Relaxed structures: Fm-3m Rh(100) on Fm-3m MgO(100)

5 cells of Rh(100) on 4 of MgO(100), with [031] along [011]; the film is strained by −1.4% and −1.4% in the plane and +1.3% along its normal. The learned potential PET-MAD placed the film on the substrate, for up to three pairs of terminations. DFT then relaxed up to 6 Å on each side of the interface, with the rest of the substrate held and the rest of the film rigid, and the same atoms of each slab alone.

The interface (Mg36O36Rh35), relaxed in r2SCAN+rVV10:
107
Lattice="5.9181 0 0 0 5.9181 0 0 0 44.8" pbc="T T F"
Mg 2.956 0 7.037
Mg 5.915 0 7.037
O 1.477 1.479 7.021
O 4.436 1.479 7.021
Mg 2.956 2.959 7.037
Mg 5.915 2.959 7.037
O 1.477 4.438 7.021
O 4.436 4.438 7.021
O 2.956 -0.001 9.144
O 5.915 -0.001 9.144
Mg 1.477 1.479 9.126
Mg 4.436 1.479 9.126
O 2.956 2.958 9.144
O 5.915 2.958 9.144
Mg 1.477 4.438 9.126
Mg 4.436 4.438 9.126
Mg 2.957 0 11.22
Mg 5.916 0 11.22
O 1.478 1.479 11.238
O 4.437 1.479 11.238
Mg 2.957 2.959 11.22
Mg 5.916 2.959 11.22
O 1.478 4.438 11.238
O 4.437 4.438 11.238
O 0 0 13.32
O 2.959 0 13.32
Mg 1.48 1.48 13.32
Mg 4.439 1.48 13.32
O 0 2.959 13.32
O 2.959 2.959 13.32
Mg 1.48 4.439 13.32
Mg 4.439 4.439 13.32
Mg 0 0 15.413
Mg 2.959 0 15.413
O 1.48 1.48 15.413
O 4.439 1.48 15.413
Mg 0 2.959 15.413
Mg 2.959 2.959 15.413
O 1.48 4.439 15.413
O 4.439 4.439 15.413
O 0 0 17.505
O 2.959 0 17.505
Mg 1.48 1.48 17.505
Mg 4.439 1.48 17.505
O 0 2.959 17.505
O 2.959 2.959 17.505
Mg 1.48 4.439 17.505
Mg 4.439 4.439 17.505
O 1.48 1.48 19.605
O 4.439 1.48 19.61
Mg 0.002 2.96 19.605
Mg 2.958 2.961 19.605
O 1.48 4.439 19.597
O 4.439 4.439 19.605
Mg 0.002 5.917 19.605
Mg 2.958 5.917 19.605
Mg 1.48 1.48 21.71
Mg 4.439 1.479 21.7
O 0.014 2.97 21.71
O 2.948 2.973 21.71
Mg 1.48 4.439 21.691
Mg 4.439 4.439 21.71
O 0.012 5.904 21.71
O 2.945 5.907 21.709
O 4.439 1.48 23.733
Mg 2.957 0.038 23.834
O 1.48 1.479 23.797
Mg 0.003 2.921 23.834
Mg 2.997 2.962 23.834
O 4.438 4.44 23.797
Mg 5.881 5.916 23.834
O 1.48 4.438 23.95
Rh 1.483 4.427 26.211
Rh 0.296 0.88 26.472
Rh 2.672 2.05 26.469
Rh 5.029 3.235 26.473
Rh 3.859 5.612 26.468
Rh 2.076 0.254 28.291
Rh 4.442 1.464 28.288
Rh 0.894 2.676 28.29
Rh 3.232 3.833 28.29
Rh 5.654 5.014 28.291
Rh 0.301 0.874 30.198
Rh 2.667 2.056 30.198
Rh 5.034 3.24 30.197
Rh 1.484 4.424 30.211
Rh 3.852 5.607 30.198
Rh 2.076 0.281 32.123
Rh 4.443 1.465 32.123
Rh 0.892 2.648 32.123
Rh 3.259 3.832 32.123
Rh 5.627 5.016 32.123
Rh 0.301 0.874 34.039
Rh 2.669 2.057 34.039
Rh 5.036 3.241 34.039
Rh 1.485 4.425 34.039
Rh 3.852 5.608 34.039
Rh 2.078 0.28 35.95
Rh 4.445 1.464 35.95
Rh 0.894 2.647 35.95
Rh 3.261 3.831 35.95
Rh 5.628 5.015 35.95
Rh 0.305 0.873 37.793
Rh 2.673 2.056 37.793
Rh 5.04 3.24 37.793
Rh 1.489 4.424 37.793
Rh 3.856 5.607 37.793

The strained slab of Fm-3m Rh(100) alone (Rh35), relaxed in r2SCAN+rVV10:
35
Lattice="5.9181 0 0 0 5.9181 0 0 0 25.6" pbc="T T F"
Rh 0.306 0.873 7.129
Rh 2.672 2.056 7.129
Rh 5.04 3.241 7.129
Rh 1.489 4.425 7.129
Rh 3.856 5.61 7.129
Rh 2.078 0.281 8.975
Rh 4.445 1.465 8.974
Rh 0.894 2.649 8.973
Rh 3.262 3.832 8.972
Rh 5.628 5.016 8.973
Rh 0.301 0.874 10.886
Rh 2.668 2.058 10.886
Rh 5.035 3.241 10.886
Rh 1.484 4.425 10.886
Rh 3.852 5.608 10.887
Rh 2.077 0.282 12.801
Rh 4.444 1.466 12.801
Rh 0.893 2.649 12.801
Rh 3.26 3.833 12.801
Rh 5.627 5.017 12.801
Rh 0.302 0.875 14.717
Rh 2.669 2.058 14.717
Rh 5.036 3.242 14.717
Rh 1.486 4.426 14.717
Rh 3.853 5.609 14.717
Rh 2.078 0.281 16.628
Rh 4.445 1.465 16.628
Rh 0.895 2.649 16.628
Rh 3.262 3.832 16.628
Rh 5.629 5.016 16.628
Rh 0.306 0.874 18.471
Rh 2.673 2.058 18.471
Rh 5.041 3.241 18.471
Rh 1.49 4.425 18.471
Rh 3.857 5.608 18.471
